Relaxed structures from a DFT study of these cases:
- Mo(CO)6 adsorbed on a full inhibitor layer of 1-octanethiol (bound by OctSH + OH* → C8H17S* + H2O; 4.5 per nm²) on amorphous Al2O3 with 7.2 OH per nm²
- the reaction [C8H17S]* + Mo(CO)6 → [C8H17S]Mo(CO)5* + CO at a full inhibitor layer of 1-octanethiol (bound by OctSH + OH* → C8H17S* + H2O; 4.5 per nm²) on amorphous Al2O3 with 7.2 OH per nm²
- the reaction Mo(CO)6 → Mo(CO)5* + CO at a full inhibitor layer of 1-octanethiol (bound by OctSH + OH* → C8H17S* + H2O; 4.5 per nm²) on amorphous Al2O3 with 7.2 OH per nm²
- Mo(CO)6 adsorbed on a full inhibitor layer of 1-octanethiol (bound by OctSH + OH* → C8H17S* + H2O; 4.5 per nm²), less one molecule per cell, on amorphous Al2O3 with 7.2 OH per nm²
- the reaction [C8H17S]* + Mo(CO)6 → [C8H17S]Mo(CO)5* + CO at a full inhibitor layer of 1-octanethiol (bound by OctSH + OH* → C8H17S* + H2O; 4.5 per nm²), less one molecule per cell, on amorphous Al2O3 with 7.2 OH per nm²
- the reaction Mo(CO)6 → Mo(CO)5* + CO at a full inhibitor layer of 1-octanethiol (bound by OctSH + OH* → C8H17S* + H2O; 4.5 per nm²), less one molecule per cell, on amorphous Al2O3 with 7.2 OH per nm²

They can include metastable forms and reference structures, such as a clean host or a free molecule. Learned potentials proposed many of the starting structures, and made any amorphous part.

A slab (Al36C38H78MoO63S4), relaxed in r2SCAN+rVV10 with the first 52 atoms held:
220
Lattice="10.3634 0 0 -0.0736 10.699 0 0 0 35" pbc="T T F"
H 0.559 4.656 6
H 9.607 0.713 6.199
H 5.632 10.403 6.731
O 0.467 5.129 6.829
O 9.748 10.666 6.761
H 9.216 6.821 7.071
O 5.081 10.394 7.52
H 5.85 3.325 7.611
H 1.074 0.032 7.696
O 8.667 6.339 7.703
O 9.895 2.857 7.856
O 7.309 9.059 7.923
O 7.394 1.112 8.008
O 5.21 2.731 8.013
O 2.407 3.369 8.13
Al 9.449 4.684 8.081
Al 1.776 5.05 8.104
O 2.843 6.349 8.106
Al 8.641 10.293 8.097
O 1.708 0.529 8.281
Al 1.059 2.227 8.485
Al 5.694 1.061 8.626
O 7.882 4.029 8.639
O 9.609 8.793 8.656
Al 8.473 2.212 8.85
Al 5.698 9.097 8.78
Al 8.071 7.672 8.858
O 3.776 9.044 9.201
Al 3.864 3.176 9.336
O 0.419 4.942 9.326
O 9.387 0.712 9.424
Al 3.141 7.388 9.432
O 4.031 1.361 9.509
O 6.329 7.542 9.528
Al 2.936 10.63 9.5
O 5.972 10.427 9.972
Al 6.879 4.149 10.114
O 0.801 2.328 10.245
O 5.134 4.168 10.174
Al 10.305 8.272 10.16
O 1.593 7.613 10.329
O 9.011 7.104 10.36
O 7.605 2.534 10.503
O 2.728 4.054 10.619
Al 0.226 0.58 10.739
O 4.096 6.629 10.674
Al 0.954 4.024 10.781
O 1.936 10.629 10.955
O 7.274 5.504 11.122
Al 5.875 6.843 11.183
O 9.971 9.604 11.252
Al 4.009 4.947 11.604
Al 8.891 5.926 11.697
Al 5.898 10.12 11.656
O 10.042 4.543 11.901
Al 1.988 7.225 12.044
Al 8.062 1.871 12.09
O 9.742 1.28 12.21
O 6.421 8.481 12.203
O 6.885 0.624 12.563
O 2.478 5.614 12.582
O 5.223 6.004 12.645
O 0.327 7.447 12.674
Al 2.579 10.438 12.661
O 4.448 10.543 12.664
O 4.513 3.609 12.8
Al 10.133 9.129 12.902
O 2.766 8.541 12.958
O 7.702 3.198 13.173
O 2.379 1.453 13.347
O 8.639 5.962 13.454
O 0.929 10.25 13.522
Al 0.436 1.271 13.703
Al 6.082 3.488 13.765
Al 9.534 4.347 13.793
Al 3.603 2.551 13.867
Al 7.101 8.507 13.927
Al 5.668 0.391 14.014
O 8.869 8.62 13.992
O 0.162 2.932 14.218
Al 2.212 5.302 14.309
Al 5.174 6.229 14.37
Al 9.861 6.969 14.429
O 5.224 2.006 14.498
O 0.526 5.495 14.536
Al 2.707 8.209 14.711
O 6.837 10.097 14.817
O 6.072 4.791 14.932
O 3.417 6.563 14.884
O 6.288 7.394 14.934
O 2.821 3.75 14.957
O 9.571 0.887 15.059
O 0.984 8.015 15.259
O 8.681 4.084 15.477
S 3.751 9.985 15.613
H 2.232 3.411 15.707
Al 9.584 2.588 15.813
H 0.613 8.702 15.834
Al 8.274 10.573 15.794
Al 7.547 5.407 15.876
O 8.844 6.706 15.953
H 8.684 7.56 16.41
O 8.946 9.252 16.735
H 1.28 5.628 16.753
H 4.48 8.26 17.135
S 7.682 1.569 17.218
C 4.408 9.347 17.211
S 0.941 2.746 17.304
H 5.426 9.741 17.281
H 9.106 9.403 17.669
C 1.415 5.478 17.826
H 6.862 7.819 17.826
H 3.615 1.216 17.915
S 6.591 5.411 17.906
H 2.476 5.26 18.007
H 1.502 7.613 18.029
H 9.861 4.536 18.075
H 2.491 9.636 18.142
C 0.552 4.295 18.233
H 10.291 6.923 18.366
C 3.548 9.805 18.377
C 1.003 6.773 18.528
C 6.98 7.057 18.602
C 3.835 0.561 18.766
C 8.317 0.891 18.819
H 9.41 0.958 18.811
H 8.021 7.084 18.943
H 7.943 10.541 18.856
H 4.897 0.71 19.001
H 3.775 9.162 19.235
H 8.259 3.588 19.327
H 0.684 4.049 19.289
H 5.008 7.26 19.41
H 1.924 0.941 19.675
H 3.221 3.097 19.675
H 6.09 9.492 19.693
C 6.043 7.335 19.765
H 6.643 1.691 19.892
C 2.984 0.975 19.959
C 7.728 1.621 20.015
C 1.311 6.845 20.018
H 1.18 8.997 20.13
H 2.397 6.775 20.167
C 8.306 3.005 20.252
C 6.265 8.69 20.422
C 3.321 2.364 20.486
H 9.364 2.906 20.525
H 0.875 5.982 20.538
H 6.156 6.542 20.512
H 10.059 8.157 20.553
C 0.789 8.122 20.667
H 7.314 8.788 20.732
H 3.114 0.244 20.769
H 4.377 2.39 20.786
H 7.902 0.998 20.903
H 8.306 5.735 20.898
H 6.55 3.998 20.979
H 1.41 2.867 21.347
C 7.56 3.764 21.339
H 4.31 8.82 21.296
H 5.553 0.343 21.605
H 2.937 4.873 21.557
C 5.355 8.896 21.624
C 2.456 2.779 21.67
C 8.256 5.053 21.757
H 9.299 4.832 22.025
C 1.137 8.236 22.146
H 7.43 3.121 22.221
C 2.901 4.085 22.318
H 5.503 8.073 22.334
H 2.228 8.248 22.268
C 5.555 10.226 22.334
H 2.466 1.982 22.426
H 0.96 10.372 22.367
H 8.127 7.757 22.467
H 9.825 9.501 22.612
H 3.928 3.972 22.685
H 6.507 5.872 22.719
H 0.792 7.333 22.663
H 6.574 10.276 22.742
C 0.538 9.466 22.82
C 7.575 5.736 22.935
H 3.533 10.418 23.026
H 0.97 4.678 23.11
O 9.599 1.883 23.219
C 8.194 7.071 23.319
H 4.783 1.905 23.414
C 4.546 10.462 23.447
C 1.993 4.514 23.462
H 9.262 6.926 23.506
H 7.618 5.064 23.799
H 2.333 5.441 23.929
C 4.803 1.097 24.156
H 1.955 3.744 24.239
H 4.605 9.647 24.18
C 9.31 2.194 24.279
C 0.765 9.477 24.326
H 6.482 7.879 24.388
C 7.55 7.704 24.544
H 5.803 1.126 24.607
H 1.831 9.465 24.566
H 2.743 1.316 24.774
H 0.313 8.598 24.795
H 8.011 8.662 24.791
H 0.333 10.364 24.795
C 3.743 1.34 25.218
H 7.65 7.056 25.419
O 5.963 3.918 25.555
H 3.865 2.307 25.709
C 7.003 3.483 25.742
O 10.159 5.603 25.738
C 9.696 4.572 25.901
H 3.771 0.565 25.988
Mo 8.853 2.723 26.219
C 7.988 0.885 26.517
O 7.424 10.567 26.691
C 0.291 1.973 26.865
O 1.268 1.555 27.279
C 8.471 3.235 28.167
O 8.266 3.52 29.253

A slab (Al36C32H78O57S4), relaxed in r2SCAN+rVV10 with the first 52 atoms held:
207
Lattice="10.3634 0 0 -0.0736 10.699 0 0 0 32.5" pbc="T T F"
H 0.559 4.656 6
H 9.607 0.713 6.199
H 5.632 10.403 6.731
O 0.467 5.129 6.829
O 9.748 10.666 6.761
H 9.216 6.821 7.071
O 5.081 10.394 7.52
H 5.85 3.325 7.611
H 1.074 0.032 7.696
O 8.667 6.339 7.703
O 9.895 2.857 7.856
O 7.309 9.059 7.923
O 7.394 1.112 8.008
O 5.21 2.731 8.013
O 2.407 3.369 8.13
Al 9.449 4.684 8.081
Al 1.776 5.05 8.104
O 2.843 6.349 8.106
Al 8.641 10.293 8.097
O 1.708 0.529 8.281
Al 1.059 2.227 8.485
Al 5.694 1.061 8.626
O 7.882 4.029 8.639
O 9.609 8.793 8.656
Al 8.473 2.212 8.85
Al 5.698 9.097 8.78
Al 8.071 7.672 8.858
O 3.776 9.044 9.201
Al 3.864 3.176 9.336
O 0.419 4.942 9.326
O 9.387 0.712 9.424
Al 3.141 7.388 9.432
O 4.031 1.361 9.509
O 6.329 7.542 9.528
Al 2.936 10.63 9.5
O 5.972 10.427 9.972
Al 6.879 4.149 10.114
O 0.801 2.328 10.245
O 5.134 4.168 10.174
Al 10.305 8.272 10.16
O 1.593 7.613 10.329
O 9.011 7.104 10.36
O 7.605 2.534 10.503
O 2.728 4.054 10.619
Al 0.226 0.58 10.739
O 4.096 6.629 10.674
Al 0.954 4.024 10.781
O 1.936 10.629 10.955
O 7.274 5.504 11.122
Al 5.875 6.843 11.183
O 9.971 9.604 11.252
Al 4.009 4.947 11.604
Al 8.893 5.926 11.696
Al 5.897 10.122 11.656
O 10.042 4.541 11.901
Al 1.986 7.225 12.045
Al 8.064 1.872 12.088
O 9.742 1.279 12.213
O 6.421 8.484 12.2
O 6.882 0.63 12.56
O 2.471 5.611 12.582
O 5.221 6.003 12.646
O 0.323 7.441 12.673
Al 2.58 10.436 12.661
O 4.448 10.544 12.667
O 4.519 3.607 12.794
Al 10.133 9.124 12.904
O 2.767 8.54 12.96
O 7.706 3.202 13.173
O 2.38 1.451 13.347
O 8.638 5.958 13.453
O 0.932 10.248 13.516
Al 0.441 1.269 13.705
Al 6.083 3.493 13.763
Al 9.519 4.341 13.793
Al 3.606 2.552 13.859
Al 7.095 8.514 13.926
Al 5.668 0.396 14.013
O 8.865 8.617 13.991
O 0.155 2.93 14.216
Al 2.199 5.301 14.308
Al 5.168 6.237 14.369
Al 9.851 6.964 14.434
O 5.226 2.011 14.499
O 0.517 5.493 14.566
Al 2.707 8.207 14.715
O 6.844 10.109 14.814
O 2.816 3.747 14.943
O 6.069 4.798 14.933
O 3.41 6.559 14.881
O 6.259 7.421 14.931
O 9.603 0.876 15.08
O 0.974 8.023 15.238
O 8.676 4.075 15.478
S 3.758 9.977 15.628
H 2.222 3.396 15.686
Al 9.595 2.585 15.82
H 0.618 8.696 15.838
Al 8.282 10.574 15.795
Al 7.537 5.379 15.902
O 8.812 6.701 15.952
H 8.644 7.553 16.407
O 8.922 9.245 16.745
H 2.312 5.429 16.937
S 7.704 1.583 17.207
H 4.425 8.278 17.213
C 4.467 9.369 17.219
H 5.521 9.655 17.192
S 0.951 2.84 17.314
H 10.203 4.987 17.269
H 3.978 1.325 17.716
H 9.076 9.386 17.682
H 0.457 7.106 17.765
H 2.138 7.593 17.758
C 0.605 4.554 17.914
S 6.568 5.38 17.924
C 1.827 5.46 17.915
H 6.89 7.781 17.883
C 1.428 6.905 18.234
H 2.662 9.88 18.269
C 3.743 9.987 18.405
C 4.167 0.751 18.632
H 2.581 5.103 18.625
C 7.029 7.001 18.637
H 9.481 0.909 18.71
H 5.245 0.83 18.816
C 8.39 0.91 18.786
H 0.191 4.465 18.919
H 8.088 6.996 18.921
H 7.959 10.58 18.871
H 0.794 9.256 19.128
H 3.921 3.386 19.184
H 8.483 3.647 19.27
H 4 9.404 19.298
H 2.333 1.417 19.53
H 5.104 7.225 19.541
C 1.361 7.256 19.716
H 6.271 9.428 19.73
C 3.399 1.385 19.784
C 6.155 7.284 19.848
H 6.845 1.855 19.928
C 7.926 1.703 19.994
H 9.898 8.371 19.968
C 0.616 8.567 19.966
C 3.889 2.791 20.104
H 2.381 7.33 20.114
C 8.615 3.043 20.175
H 9.692 2.879 20.307
H 0.876 6.45 20.279
H 4.928 2.741 20.452
C 6.423 8.642 20.482
H 6.295 6.489 20.588
H 0.206 0.441 20.672
H 3.492 0.758 20.682
H 3.829 5.472 20.748
H 2.047 3.701 20.759
H 8.761 5.742 20.755
H 7.475 8.713 20.787
H 8.099 1.085 20.882
C 3.053 3.51 21.156
H 6.997 4.033 21.172
H 2.061 9.585 21.176
C 1.013 9.273 21.256
H 5.71 0.357 21.426
C 8.054 3.809 21.365
H 4.477 8.813 21.384
C 3.683 4.82 21.617
C 8.798 5.105 21.649
C 0.144 10.487 21.552
C 5.527 8.931 21.68
H 9.471 10.155 21.696
H 9.86 4.882 21.819
H 2.916 2.856 22.027
H 4.687 4.61 22.004
H 0.967 8.571 22.096
H 9.027 7.768 22.204
C 5.734 10.33 22.243
H 8.076 3.173 22.26
H 1.87 5.789 22.314
H 5.703 8.179 22.46
H 1.668 1.02 22.572
H 6.764 10.429 22.611
C 2.868 5.54 22.683
H 7.194 6.112 22.674
C 0.683 0.587 22.761
C 8.252 5.875 22.844
H -0.001 1.408 22.988
H 5.014 2.119 22.982
H 3.346 6.473 22.993
H 3.733 10.598 22.98
C 9.02 7.161 23.117
C 4.835 0.011 23.349
H 10.069 6.913 23.319
H 2.747 4.914 23.571
H 8.279 5.236 23.735
H 0.694 10.657 23.652
C 5.04 1.439 23.842
H 7.412 8.246 24.089
H 4.857 10.012 24.19
H 6.046 1.532 24.266
C 8.455 7.976 24.272
H 2.997 1.85 24.441
H 9.017 8.9 24.425
C 4.003 1.872 24.869
H 4.19 2.886 25.227
H 8.488 7.408 25.206
H 4.003 1.205 25.734

A slab (Al36C38H78MoO63S4), relaxed in r2SCAN+rVV10 with the first 52 atoms held:
220
Lattice="10.3634 0 0 -0.0736 10.699 0 0 0 35" pbc="T T F"
H 0.559 4.656 6
H 9.607 0.713 6.199
H 5.632 10.403 6.731
O 0.467 5.129 6.829
O 9.748 10.666 6.761
H 9.216 6.821 7.071
O 5.081 10.394 7.52
H 5.85 3.325 7.611
H 1.074 0.032 7.696
O 8.667 6.339 7.703
O 9.895 2.857 7.856
O 7.309 9.059 7.923
O 7.394 1.112 8.008
O 5.21 2.731 8.013
O 2.407 3.369 8.13
Al 9.449 4.684 8.081
Al 1.776 5.05 8.104
O 2.843 6.349 8.106
Al 8.641 10.293 8.097
O 1.708 0.529 8.281
Al 1.059 2.227 8.485
Al 5.694 1.061 8.626
O 7.882 4.029 8.639
O 9.609 8.793 8.656
Al 8.473 2.212 8.85
Al 5.698 9.097 8.78
Al 8.071 7.672 8.858
O 3.776 9.044 9.201
Al 3.864 3.176 9.336
O 0.419 4.942 9.326
O 9.387 0.712 9.424
Al 3.141 7.388 9.432
O 4.031 1.361 9.509
O 6.329 7.542 9.528
Al 2.936 10.63 9.5
O 5.972 10.427 9.972
Al 6.879 4.149 10.114
O 0.801 2.328 10.245
O 5.134 4.168 10.174
Al 10.305 8.272 10.16
O 1.593 7.613 10.329
O 9.011 7.104 10.36
O 7.605 2.534 10.503
O 2.728 4.054 10.619
Al 0.226 0.58 10.739
O 4.096 6.629 10.674
Al 0.954 4.024 10.781
O 1.936 10.629 10.955
O 7.274 5.504 11.122
Al 5.875 6.843 11.183
O 9.971 9.604 11.252
Al 4.009 4.947 11.604
Al 8.891 5.921 11.692
Al 5.901 10.119 11.651
O 10.036 4.532 11.896
Al 8.059 1.875 12.087
Al 1.982 7.243 12.054
O 9.735 1.274 12.212
O 6.421 8.487 12.206
O 6.891 0.624 12.551
O 2.461 5.624 12.567
O 4.45 10.547 12.648
O 5.236 5.996 12.657
O 0.317 7.443 12.688
Al 2.583 10.435 12.665
O 4.511 3.63 12.797
Al 10.115 9.123 12.908
O 2.766 8.544 12.988
O 7.698 3.227 13.155
O 2.381 1.452 13.343
O 8.622 5.935 13.445
O 0.927 10.238 13.512
Al 0.441 1.25 13.698
Al 6.079 3.541 13.756
Al 9.499 4.309 13.773
Al 3.602 2.562 13.864
Al 7.07 8.549 13.947
Al 5.661 0.416 13.991
O 8.846 8.604 13.997
O 0.142 2.903 14.201
Al 2.174 5.317 14.288
O 5.256 2.039 14.448
Al 5.146 6.267 14.376
Al 9.823 6.942 14.426
O 0.486 5.473 14.557
Al 2.705 8.216 14.754
O 6.836 10.164 14.832
O 2.81 3.781 14.906
O 3.386 6.559 14.875
O 6.166 7.503 14.943
O 6.058 4.83 15.001
O 9.614 0.834 15.096
O 0.965 7.996 15.282
O 8.648 3.987 15.465
S 3.705 10.06 15.602
H 2.221 3.499 15.698
Al 9.637 2.549 15.822
Al 8.275 10.562 15.836
Al 7.564 5.272 15.94
O 8.739 6.652 15.931
H 0.621 8.649 15.908
H 8.554 7.534 16.341
O 8.74 9.117 16.724
O 4.177 2.293 16.842
H 5.168 8.867 17.066
S 0.994 3.049 17.226
H 1.613 6.008 17.241
C 4.535 9.74 17.217
H 9.812 4.908 17.397
H 5.173 10.616 17.357
S 8.033 1.475 17.484
C 4.508 3.041 17.647
H 8.522 9.139 17.659
H 2.191 0.358 17.815
O 4.148 6.721 17.782
C 0.26 4.544 18.017
H 6.749 7.514 18.043
S 7.165 5.121 18.221
C 1.292 5.63 18.218
H 2.907 8.733 18.19
C 4.378 5.796 18.419
C 3.569 9.582 18.379
H 10.19 1.383 18.524
H 9.424 10.48 18.473
H 8.381 7.124 18.633
H 0.067 7.386 18.572
C 2.816 0.121 18.683
C 9.277 0.818 18.715
H 2.168 5.185 18.686
C 7.319 6.89 18.738
H 3.478 0.978 18.81
H 10.208 4.209 18.967
C 0.828 6.79 19.096
H 1.682 7.461 19.241
Mo 4.993 4.064 19.309
H 4.175 9.309 19.254
C 5.627 2.216 19.829
H 1.172 9.872 19.832
C 1.937 0.021 19.921
H 1.321 0.924 19.951
O 5.771 1.093 20.032
H 8.287 3.029 20.049
H 6.54 9.244 20.032
C 3.262 3.55 20.062
C 8.865 0.954 20.166
H 5.804 6.867 20.241
C 6.865 7.112 20.165
H 7.884 0.516 20.333
H 9.674 5.932 20.381
O 2.243 3.282 20.543
C 0.314 6.365 20.47
H 9.937 2.757 20.585
H 9.572 0.349 20.747
C 8.91 2.382 20.68
C 7.052 8.528 20.688
H 8.113 8.802 20.686
H 7.39 6.411 20.823
H 0.949 5.559 20.857
H 10.111 8.362 21.062
H 3.535 0.626 21.235
C 5.301 4.684 21.242
C 2.608 10.637 21.252
H 3.027 9.634 21.408
C 0.289 7.505 21.483
H 1.315 7.858 21.653
H 8.038 4.589 21.975
H 6.152 0.043 22.137
C 8.467 2.506 22.129
H 5.433 8.352 22.089
C 6.494 8.638 22.107
H 7.423 2.184 22.227
H 1.422 1.336 22.272
C 1.774 0.307 22.419
O 5.335 4.904 22.368
H 0.806 10.373 22.403
H 9.654 4.241 22.545
C 8.607 3.931 22.642
H 9.002 6.743 22.627
H 9.058 1.819 22.749
H 6.992 7.892 22.741
C 6.627 10.013 22.741
H 7.676 10.33 22.723
C 10.02 7.108 22.81
H 0.206 6.257 23.231
H 9.429 9.083 23.42
C 2.44 0.197 23.783
H 3.375 0.769 23.774
C 9.973 8.227 23.839
H 0.629 8.58 24.032
H 2.65 9.852 23.965
H 5.694 1.454 24.126
C 8.147 4.134 24.081
H 7.156 3.682 24.215
H 5.067 9.706 24.183
C 6.104 10.061 24.17
H 8.015 5.204 24.278
O 3.907 7.037 24.426
C 6.226 0.756 24.783
H 7.264 1.106 24.815
H 1.319 1.76 24.777
H 6.674 9.365 24.798
H 0.594 0.16 24.923
C 1.545 0.699 24.909
H 9.284 2.502 24.922
C 4.924 6.823 24.862
H 10.087 4.056 24.992
H 8.291 7.475 24.988
C 9.113 3.566 25.114
C 9.324 7.797 25.147
H 9.864 6.957 25.592
H 2.012 0.576 25.888
H 9.31 8.609 25.877
H 4.581 0.453 26.157
C 5.618 0.8 26.178
C 8.618 3.749 26.542
H 5.622 1.81 26.592
H 7.68 3.213 26.698
H 8.434 4.805 26.759
H 6.168 0.153 26.866
H 9.339 3.377 27.272

A slab (Al36C37H78MoO62S4), relaxed in r2SCAN+rVV10 with the first 52 atoms held:
218
Lattice="10.3634 0 0 -0.0736 10.699 0 0 0 35" pbc="T T F"
H 0.559 4.656 6
H 9.607 0.713 6.199
H 5.632 10.403 6.731
O 0.467 5.129 6.829
O 9.748 10.666 6.761
H 9.216 6.821 7.071
O 5.081 10.394 7.52
H 5.85 3.325 7.611
H 1.074 0.032 7.696
O 8.667 6.339 7.703
O 9.895 2.857 7.856
O 7.309 9.059 7.923
O 7.394 1.112 8.008
O 5.21 2.731 8.013
O 2.407 3.369 8.13
Al 9.449 4.684 8.081
Al 1.776 5.05 8.104
O 2.843 6.349 8.106
Al 8.641 10.293 8.097
O 1.708 0.529 8.281
Al 1.059 2.227 8.485
Al 5.694 1.061 8.626
O 7.882 4.029 8.639
O 9.609 8.793 8.656
Al 8.473 2.212 8.85
Al 5.698 9.097 8.78
Al 8.071 7.672 8.858
O 3.776 9.044 9.201
Al 3.864 3.176 9.336
O 0.419 4.942 9.326
O 9.387 0.712 9.424
Al 3.141 7.388 9.432
O 4.031 1.361 9.509
O 6.329 7.542 9.528
Al 2.936 10.63 9.5
O 5.972 10.427 9.972
Al 6.879 4.149 10.114
O 0.801 2.328 10.245
O 5.134 4.168 10.174
Al 10.305 8.272 10.16
O 1.593 7.613 10.329
O 9.011 7.104 10.36
O 7.605 2.534 10.503
O 2.728 4.054 10.619
Al 0.226 0.58 10.739
O 4.096 6.629 10.674
Al 0.954 4.024 10.781
O 1.936 10.629 10.955
O 7.274 5.504 11.122
Al 5.875 6.843 11.183
O 9.971 9.604 11.252
Al 4.009 4.947 11.604
Al 8.892 5.921 11.692
Al 5.901 10.118 11.651
O 10.036 4.532 11.896
Al 8.058 1.875 12.087
Al 1.982 7.243 12.054
O 9.734 1.274 12.213
O 6.42 8.486 12.208
O 6.89 0.623 12.551
O 2.461 5.625 12.567
O 4.45 10.547 12.646
O 5.236 5.997 12.657
O 0.317 7.443 12.687
Al 2.582 10.435 12.665
O 4.512 3.63 12.797
Al 10.115 9.123 12.908
O 2.765 8.545 12.988
O 7.698 3.227 13.154
O 2.38 1.452 13.343
O 8.623 5.936 13.445
O 0.926 10.238 13.513
Al 0.44 1.25 13.698
Al 6.079 3.539 13.756
Al 9.499 4.31 13.774
Al 3.602 2.562 13.863
Al 7.07 8.546 13.949
Al 5.66 0.415 13.991
O 8.846 8.603 13.997
O 0.141 2.903 14.202
Al 2.176 5.317 14.289
O 5.255 2.038 14.448
Al 5.146 6.267 14.376
Al 9.824 6.942 14.427
O 0.487 5.473 14.557
Al 2.706 8.217 14.755
O 6.833 10.161 14.831
O 2.81 3.781 14.906
O 3.388 6.56 14.874
O 6.176 7.494 14.948
O 6.056 4.828 15
O 9.61 0.835 15.097
O 0.966 7.997 15.282
O 8.646 3.988 15.466
S 3.705 10.061 15.602
H 2.221 3.497 15.696
Al 9.635 2.55 15.822
Al 8.271 10.563 15.836
Al 7.562 5.278 15.938
O 8.745 6.652 15.933
H 0.621 8.653 15.904
H 8.558 7.534 16.342
O 8.736 9.117 16.723
O 4.192 2.308 16.847
H 5.172 8.87 17.066
S 0.993 3.046 17.225
H 1.603 6.008 17.223
C 4.539 9.744 17.216
H 9.807 4.901 17.401
H 5.178 10.621 17.352
S 8.03 1.474 17.487
C 4.516 3.054 17.656
H 8.52 9.141 17.658
H 2.196 0.362 17.811
O 4.157 6.729 17.771
C 0.262 4.542 18.016
H 6.755 7.525 18.043
S 7.167 5.131 18.22
C 1.293 5.632 18.203
H 2.913 8.74 18.194
C 4.384 5.807 18.416
C 3.575 9.59 18.38
H 10.189 1.382 18.524
H 9.424 10.478 18.475
H 8.389 7.13 18.626
H 0.068 7.388 18.561
C 2.822 0.13 18.68
C 9.277 0.817 18.716
H 2.174 5.192 18.665
C 7.327 6.899 18.734
H 3.485 0.986 18.803
H 10.22 4.21 18.97
C 0.832 6.794 19.082
H 1.687 7.465 19.22
Mo 4.993 4.08 19.319
H 4.182 9.319 19.255
H 1.184 9.881 19.838
C 1.945 0.034 19.92
H 1.325 0.934 19.944
C 5.63 2.237 19.854
H 8.281 3.028 20.048
O 5.778 1.116 20.065
C 3.259 3.562 20.066
H 6.538 9.248 20.053
C 8.865 0.955 20.166
H 5.817 6.873 20.241
C 6.878 7.118 20.163
H 7.885 0.515 20.335
H 9.687 5.938 20.379
O 2.238 3.294 20.539
C 0.329 6.37 20.46
H 9.934 2.761 20.579
H 9.574 0.352 20.749
C 8.908 2.383 20.678
C 7.065 8.531 20.695
H 8.125 8.812 20.677
H 0.966 5.564 20.842
H 7.404 6.413 20.817
H 10.119 8.363 21.064
H 3.541 0.66 21.225
C 2.62 10.664 21.248
C 5.285 4.722 21.251
H 3.05 9.666 21.408
C 0.314 7.509 21.473
H 1.339 7.872 21.623
H 8.033 4.59 21.972
C 8.47 2.508 22.129
H 5.476 8.314 22.125
C 6.531 8.621 22.124
H 6.145 0.018 22.18
H 7.429 2.181 22.233
H 1.426 1.358 22.265
C 1.789 0.333 22.418
O 5.311 4.958 22.373
H 0.826 10.391 22.41
H 9.653 4.248 22.539
C 8.607 3.934 22.639
H 9.068 1.825 22.747
H 9.057 6.734 22.65
H 7.055 7.882 22.743
H 7.689 10.333 22.731
C 10.075 7.107 22.812
C 6.647 9.994 22.766
H 0.276 6.259 23.22
H 9.472 9.072 23.442
C 2.462 0.239 23.779
H 3.393 0.819 23.762
C 10.042 8.225 23.843
H 0.697 8.594 24.006
H 2.685 9.898 23.967
C 8.148 4.139 24.078
H 5.708 1.401 24.192
H 7.152 3.697 24.209
H 5.125 9.633 24.237
C 6.153 10.015 24.206
H 8.029 5.211 24.275
C 6.26 0.703 24.834
H 1.325 1.795 24.764
H 6.752 9.325 24.813
H 0.624 0.187 24.93
C 1.568 0.739 24.905
H 7.294 1.068 24.853
H 9.25 2.49 24.929
H 10.089 4.026 24.985
H 8.406 7.454 25.041
C 9.104 3.56 25.113
C 9.439 7.786 25.17
H 10.001 6.95 25.597
H 2.042 0.632 25.882
H 9.438 8.597 25.901
H 4.637 0.374 26.227
C 5.673 0.724 26.237
C 8.615 3.767 26.54
H 5.68 1.727 26.667
H 7.65 3.279 26.693
H 8.484 4.83 26.756
H 6.235 0.069 26.907
H 9.315 3.359 27.271
